Relaxed surfaces of YFe3 (R-3m)

Miller indices refer to the conventional cell with roughly a = 5.1 Å, c = 24.6 Å. A slab's termination, or an adsorbate's site, needn't be the most stable one. Unless it was free, the lattice is the bulk crystal's, which may come from another functional.

A (0001) slab (36 Fe and 12 Y atoms, net moment 83.3 μB), relaxed in r2SCAN:
48
Lattice="5.1932 0 0 0 8.9948 0 0 0 31.5366" pbc="T T F"
Fe 0 8.976 7.93
Y 2.597 1.534 8.158
Y 0 5.946 8.175
Fe 0 1.523 9.735
Fe 1.29 3.758 9.784
Fe 3.903 3.758 9.784
Fe 2.597 5.999 9.769
Fe 1.306 8.224 9.752
Fe 3.887 8.224 9.752
Fe 0 0.004 11.718
Y 2.597 1.498 11.677
Fe 0 3.021 11.703
Fe 2.597 4.506 11.72
Y 0 6 11.675
Fe 2.597 7.466 11.706
Fe 0 1.512 13.665
Fe 1.294 3.741 13.671
Fe 3.9 3.741 13.671
Fe 2.597 6.006 13.68
Fe 1.312 8.245 13.665
Fe 3.881 8.245 13.665
Y 2.597 1.498 15.164
Y 0 5.998 15.161
Fe 0 2.999 15.762
Fe 2.597 7.495 15.774
Y 0 0.001 16.372
Y 2.597 4.496 16.376
Fe 1.284 2.249 17.872
Fe 3.909 2.249 17.872
Fe 0 4.488 17.857
Fe 1.303 6.753 17.865
Fe 3.89 6.753 17.865
Fe 2.597 8.982 17.872
Fe 2.597 1.495 19.818
Fe 0 3.028 19.83
Fe 0 5.988 19.817
Fe 2.597 7.473 19.834
Y 0 0.002 19.86
Y 2.597 4.494 19.862
Fe 1.29 2.27 21.784
Fe 3.903 2.27 21.784
Fe 0 4.495 21.768
Fe 1.307 6.736 21.753
Fe 3.886 6.736 21.753
Fe 2.597 8.971 21.802
Y 2.597 4.548 23.361
Y 0 8.96 23.378
Fe 2.597 1.518 23.606

A (0001) slab (18 Fe and 6 Y atoms, net moment 41.7 μB), relaxed in r2SCAN with the first 9 atoms held:
24
Lattice="5.1932 0 0 -2.5966 4.4974 0 0 0 30.9402" pbc="T T F"
Fe 0 1.512 13.662
Fe -1.287 3.741 13.662
Fe 1.287 3.741 13.662
Y 2.597 1.499 15.172
Fe 0 2.998 15.768
Y 0 0 16.365
Fe -1.287 2.255 17.874
Fe 1.287 2.255 17.874
Fe 0 4.484 17.874
Fe 0 0 7.914
Y 2.597 1.499 8.108
Fe 0 1.507 9.745
Fe -1.291 3.744 9.745
Fe 1.291 3.744 9.745
Fe 0 0 11.721
Y 2.597 1.499 11.666
Fe 0 2.998 11.694
Y 0 0 19.85
Fe 2.597 1.499 19.827
Fe 0 2.998 19.846
Fe 2.597 0.001 21.769
Fe 1.3 2.248 21.769
Fe 3.894 2.248 21.769
Y 0 0 23.327

A (10-11) slab (54 Fe and 18 Y atoms, net moment 125.4 μB), relaxed in r2SCAN:
72
Lattice="5.1932 0 0 0 16.5111 0 0 0 28.5679" pbc="T T F"
Y 0 0.069 7.906
Y 0 12.938 8.137
Y 2.597 4.664 8.217
Fe 0 6.239 8.196
Fe 2.597 14.641 8.168
Fe 0 8.539 9.109
Fe 2.597 0.295 9.333
Fe 1.28 2.33 9.64
Fe 3.913 2.33 9.64
Fe 1.283 10.635 9.597
Fe 3.91 10.635 9.597
Fe 2.597 12.779 9.845
Fe 0 4.491 9.866
Fe 1.299 6.68 10.145
Fe 3.895 6.68 10.145
Fe 1.257 14.933 10.146
Fe 3.936 14.933 10.146
Fe 2.597 8.743 10.399
Fe 0 0.521 10.677
Y 2.597 4.222 11.446
Y 0 12.483 11.432
Fe 2.597 10.977 11.674
Fe 0 2.769 11.773
Y 0 9.066 12.009
Y 2.597 0.833 12.155
Fe 2.597 7.181 12.378
Fe 0 15.383 12.473
Y 0 5.681 12.694
Y 2.597 13.932 12.684
Fe 2.597 9.364 13.497
Fe 0 1.117 13.592
Fe 1.299 11.41 13.933
Fe 3.894 11.41 13.933
Fe 1.316 3.159 13.972
Fe 3.877 3.159 13.972
Fe 2.597 5.353 14.284
Fe 0 13.608 14.284
Fe 1.316 7.547 14.596
Fe 3.877 7.547 14.596
Fe 1.299 15.807 14.635
Fe 3.894 15.807 14.635
Fe 0 9.589 14.976
Fe 2.597 1.342 15.071
Y 0 5.024 15.874
Y 2.597 13.285 15.884
Fe 0 11.834 16.095
Fe 2.597 3.525 16.19
Y 2.597 9.872 16.413
Y 0 1.64 16.559
Fe 0 7.937 16.795
Fe 2.597 16.239 16.893
Y 2.597 6.484 17.122
Y 0 14.733 17.136
Fe 0 10.184 17.891
Fe 2.597 1.963 18.169
Fe 1.299 4.025 18.423
Fe 3.895 4.025 18.423
Fe 1.257 12.284 18.421
Fe 3.936 12.284 18.421
Fe 0 6.215 18.702
Fe 2.597 14.438 18.723
Fe 1.28 8.375 18.928
Fe 3.913 8.375 18.928
Fe 1.283 0.07 18.971
Fe 3.91 0.07 18.971
Fe 2.597 10.41 19.235
Fe 0 2.166 19.459
Fe 0 4.467 20.372
Y 2.597 6.042 20.351
Fe 2.597 12.576 20.4
Y 0 14.279 20.431
Y 0 10.636 20.662

A (01-12) slab (27 Fe and 9 Y atoms, net moment 63.2 μB), relaxed in r2SCAN:
36
Lattice="5.1932 0 0 0 8.6543 0 0 0 26.5912" pbc="T T F"
Y 0 5.395 7.694
Fe 2.597 0.406 7.818
Fe 1.328 2.527 7.809
Fe 3.865 2.527 7.809
Fe 2.597 6.747 8.546
Fe 2.597 4.304 9.046
Y 0 8.648 9.153
Fe 2.597 1.819 9.786
Y 0 3.264 10.266
Fe 1.258 6.018 10.413
Fe 3.935 6.018 10.413
Fe 2.597 8.128 10.542
Fe 1.283 1.056 11.892
Fe 3.91 1.056 11.892
Fe 0 7.576 11.902
Y 2.597 3.863 12.088
Fe 0 5.252 12.619
Fe 0 2.769 13.296
Y 2.597 7.096 13.296
Fe 0 0.286 13.973
Y 2.597 1.675 14.503
Fe 1.283 4.482 14.699
Fe 3.91 4.482 14.699
Fe 0 6.616 14.689
Fe 2.597 6.065 16.05
Fe 1.258 8.174 16.178
Fe 3.935 8.174 16.178
Y 0 2.274 16.325
Fe 2.597 3.719 16.805
Y 0 5.545 17.438
Fe 2.597 1.234 17.546
Fe 2.597 7.445 18.045
Fe 1.328 3.011 18.782
Fe 3.865 3.011 18.782
Fe 2.597 5.132 18.773
Y 0 0.143 18.897

A (01-15) slab (72 Fe and 24 Y atoms, net moment 165.4 μB), relaxed in r2SCAN:
96
Lattice="10.3863 0 0 2.5966 11.0495 0 0 0 28.5173" pbc="T T F"
Y 2.6 10.929 7.873
Fe 6.405 7.999 8.123
Fe 9.176 8.008 8.116
Fe 3.926 8.015 8.16
Fe 11.652 8.022 8.155
Y 5.186 5.403 8.391
Y 10.392 5.424 8.381
Fe 5.181 9.965 8.889
Fe 10.4 9.971 8.891
Fe 2.474 1.364 9.136
Fe 7.921 1.37 9.13
Fe 2.612 3.996 9.424
Fe 7.778 4.041 9.424
Fe 2.595 6.469 9.64
Fe 7.79 6.551 9.615
Fe 7.789 9.147 9.69
Y 5.195 2.358 9.796
Fe 2.596 8.933 9.917
Y 10.386 2.574 9.993
Fe 6.45 10.945 10.721
Fe 9.125 10.947 10.718
Fe 3.867 10.964 10.682
Fe 11.717 10.969 10.678
Y 5.212 7.939 10.963
Y 10.364 7.94 10.96
Fe 1.28 5.047 11.213
Fe 3.929 5.013 11.197
Fe 6.46 5.023 11.194
Fe 9.104 5.058 11.209
Y 2.611 2.412 11.917
Y 7.775 2.419 11.912
Fe 7.777 6.947 12.082
Fe 2.606 6.971 12.063
Fe 7.787 9.421 12.228
Fe 2.601 9.438 12.317
Fe 5.192 0.964 12.592
Fe 10.387 0.965 12.635
Fe 5.194 3.486 12.91
Fe 10.386 3.506 12.95
Fe 5.198 5.917 13.144
Fe 10.381 5.926 13.147
Y 5.189 10.531 13.33
Y 10.392 10.528 13.309
Fe 3.908 7.886 13.943
Fe 6.479 7.88 13.94
Fe 9.088 7.883 13.933
Fe 11.682 7.889 13.936
Y 7.785 4.944 14.264
Y 2.601 4.951 14.253
Fe 1.298 2.013 14.584
Fe 3.907 2.015 14.577
Fe 6.478 2.009 14.575
Fe 9.09 2.007 14.581
Y 2.591 10.417 15.208
Y 7.794 10.413 15.188
Fe 5.189 3.978 15.373
Fe 10.392 3.97 15.37
Fe 5.192 6.41 15.607
Fe 10.387 6.389 15.567
Fe 5.194 8.931 15.925
Fe 10.385 8.93 15.883
Fe 7.785 0.458 16.2
Fe 2.599 0.474 16.289
Fe 2.609 2.949 16.435
Fe 7.78 2.925 16.454
Y 2.611 7.477 16.605
Y 7.775 7.484 16.601
Fe 1.283 4.837 17.308
Fe 9.106 4.848 17.305
Fe 3.926 4.872 17.323
Fe 6.458 4.883 17.321
Y 5.174 1.956 17.554
Y 10.408 1.955 17.558
Fe 3.858 9.997 17.799
Fe 6.533 10 17.796
Fe 9.115 9.98 17.835
Fe 11.652 9.976 17.839
Y 10.386 7.321 18.524
Fe 7.79 0.963 18.6
Y 5.192 7.538 18.722
Fe 2.597 0.748 18.827
Fe 2.597 3.345 18.902
Fe 7.791 3.426 18.877
Fe 2.609 5.854 19.093
Fe 7.775 5.9 19.093
Fe 2.465 8.525 19.387
Fe 7.913 8.531 19.382
Fe 2.583 10.974 19.626
Fe 7.802 10.98 19.628
Y 5.201 4.493 20.126
Y 10.38 4.471 20.137
Fe 1.21 1.887 20.402
Fe 3.981 1.896 20.395
Fe 6.46 1.88 20.357
Fe 9.121 1.873 20.363
Y 10.383 10.016 20.644
